Relaxed surfaces of MoW (Pm-3m)

Miller indices refer to the conventional cell with roughly a = 3.2 Å. A slab's termination, or an adsorbate's site, needn't be the most stable one. Unless it was free, the lattice is the bulk crystal's, which may come from another functional.

A (110) slab (4 Mo and 4 W atoms), relaxed in r2SCAN:
8
Lattice="3.1591 0 0 0 4.4677 0 0 0 21.4415" pbc="T T F"
Mo 0 0 7.427
W 1.58 2.234 7.466
W 1.58 0 9.588
Mo 0 2.234 9.605
Mo 0 0 11.836
W 1.58 2.234 11.854
W 1.58 0 13.976
Mo 0 2.234 14.014

A (110) slab with H2O added as an adsorbate (2 H, 16 Mo, 1 O and 16 W atoms), relaxed in r2SCAN with the first 16 atoms held:
35
Lattice="6.3182 4.4677 0 -6.3182 4.4677 0 0 0 21.4415" pbc="T T F"
Mo 0 0 6.177
W -1.58 2.234 6.216
W 1.58 2.234 6.216
Mo -3.159 4.468 6.177
Mo 0 4.468 6.177
Mo 3.159 4.468 6.177
W -1.58 6.701 6.216
W 1.58 6.701 6.216
W -4.739 4.468 8.338
W -1.58 4.468 8.338
W 1.58 4.468 8.338
W 4.739 4.468 8.338
Mo -3.159 2.234 8.355
Mo 0 2.234 8.355
Mo 3.159 2.234 8.355
Mo 0 6.701 8.355
Mo 0 0.012 10.593
W -1.582 2.233 10.6
W 1.581 2.233 10.6
Mo -3.162 4.468 10.586
Mo 0 4.455 10.591
Mo 3.162 4.468 10.587
W -1.577 6.703 10.597
W 1.577 6.702 10.597
W -4.727 4.463 12.717
W -1.589 4.475 12.709
W 1.589 4.475 12.71
W 4.729 4.461 12.718
Mo -3.148 6.704 12.76
Mo 0 6.699 12.771
Mo 3.149 6.704 12.761
Mo 0 2.226 12.855
O 0.01 2.243 15.173
H 0.828 2.707 15.404
H -0.716 2.833 15.42

A (110) slab with H2O added as an adsorbate (2 H, 16 Mo, 1 O and 16 W atoms), relaxed in r2SCAN with the first 16 atoms held:
35
Lattice="6.3182 4.4677 0 -6.3182 4.4677 0 0 0 21.4415" pbc="T T F"
Mo 0 0 6.177
W -1.58 2.234 6.216
W 1.58 2.234 6.216
Mo -3.159 4.468 6.177
Mo 0 4.468 6.177
Mo 3.159 4.468 6.177
W -1.58 6.701 6.216
W 1.58 6.701 6.216
W -4.739 4.468 8.338
W -1.58 4.468 8.338
W 1.58 4.468 8.338
W 4.739 4.468 8.338
Mo -3.159 2.234 8.355
Mo 0 2.234 8.355
Mo 3.159 2.234 8.355
Mo 0 6.701 8.355
Mo 0.001 0.001 10.588
W -1.578 2.234 10.598
W 1.579 2.22 10.609
Mo -3.161 4.469 10.588
Mo 0.001 4.467 10.579
Mo 3.158 4.467 10.579
W -1.582 6.702 10.598
W 1.579 6.716 10.608
Mo -3.147 2.226 12.746
W -1.565 4.466 12.721
W 1.579 4.472 12.73
W 4.725 4.466 12.72
Mo -0.012 6.694 12.746
Mo -0.012 2.242 12.752
Mo 3.172 2.243 12.751
W -4.739 4.476 12.83
O -4.736 4.516 15.102
H -5.502 3.998 15.395
H -3.936 4.04 15.374

A (110) slab with NH3 added as an adsorbate (3 H, 16 Mo, 1 N and 16 W atoms), relaxed in r2SCAN with the first 16 atoms held:
36
Lattice="6.3182 4.4677 0 -6.3182 4.4677 0 0 0 21.4415" pbc="T T F"
Mo 0 0 6.177
W -1.58 2.234 6.216
W 1.58 2.234 6.216
Mo -3.159 4.468 6.177
Mo 0 4.468 6.177
Mo 3.159 4.468 6.177
W -1.58 6.701 6.216
W 1.58 6.701 6.216
W -4.739 4.468 8.338
W -1.58 4.468 8.338
W 1.58 4.468 8.338
W 4.739 4.468 8.338
Mo -3.159 2.234 8.355
Mo 0 2.234 8.355
Mo 3.159 2.234 8.355
Mo 0 6.701 8.355
Mo 0 0.015 10.594
W -1.584 2.233 10.595
W 1.585 2.233 10.596
Mo -3.159 4.467 10.584
Mo 0 4.453 10.594
Mo 3.159 4.467 10.584
W -1.576 6.701 10.598
W 1.576 6.701 10.598
W -4.729 4.461 12.714
W -1.591 4.473 12.715
W 1.591 4.474 12.715
W 4.729 4.461 12.714
Mo -3.148 6.701 12.758
Mo 0 6.699 12.778
Mo 3.148 6.701 12.758
Mo 0 2.235 12.881
N -0.002 2.255 15.187
H -0.841 1.814 15.545
H 0.807 1.762 15.548
H 0.028 3.212 15.523

A (110) slab with NH3 added as an adsorbate (3 H, 16 Mo, 1 N and 16 W atoms), relaxed in r2SCAN with the first 16 atoms held:
36
Lattice="6.3182 4.4677 0 -6.3182 4.4677 0 0 0 21.4415" pbc="T T F"
Mo 0 0 6.177
W -1.58 2.234 6.216
W 1.58 2.234 6.216
Mo -3.159 4.468 6.177
Mo 0 4.468 6.177
Mo 3.159 4.468 6.177
W -1.58 6.701 6.216
W 1.58 6.701 6.216
W -4.739 4.468 8.338
W -1.58 4.468 8.338
W 1.58 4.468 8.338
W 4.739 4.468 8.338
Mo -3.159 2.234 8.355
Mo 0 2.234 8.355
Mo 3.159 2.234 8.355
Mo 0 6.701 8.355
W -1.579 2.216 10.611
W 1.579 2.233 10.595
Mo -6.317 4.467 10.584
Mo -3.157 4.467 10.579
Mo -0.002 4.467 10.579
Mo 3.158 4.467 10.584
W -1.58 6.718 10.611
W 1.58 6.701 10.595
Mo 0.015 2.241 12.747
Mo 3.146 2.226 12.747
W -4.726 4.467 12.719
W -1.58 4.465 12.738
W 1.566 4.467 12.719
Mo 0.013 6.693 12.747
Mo 3.144 6.708 12.747
W 4.738 4.468 12.865
N 4.739 4.499 15.139
H 5.557 4.02 15.503
H 3.902 4.054 15.503
H 4.76 5.461 15.466
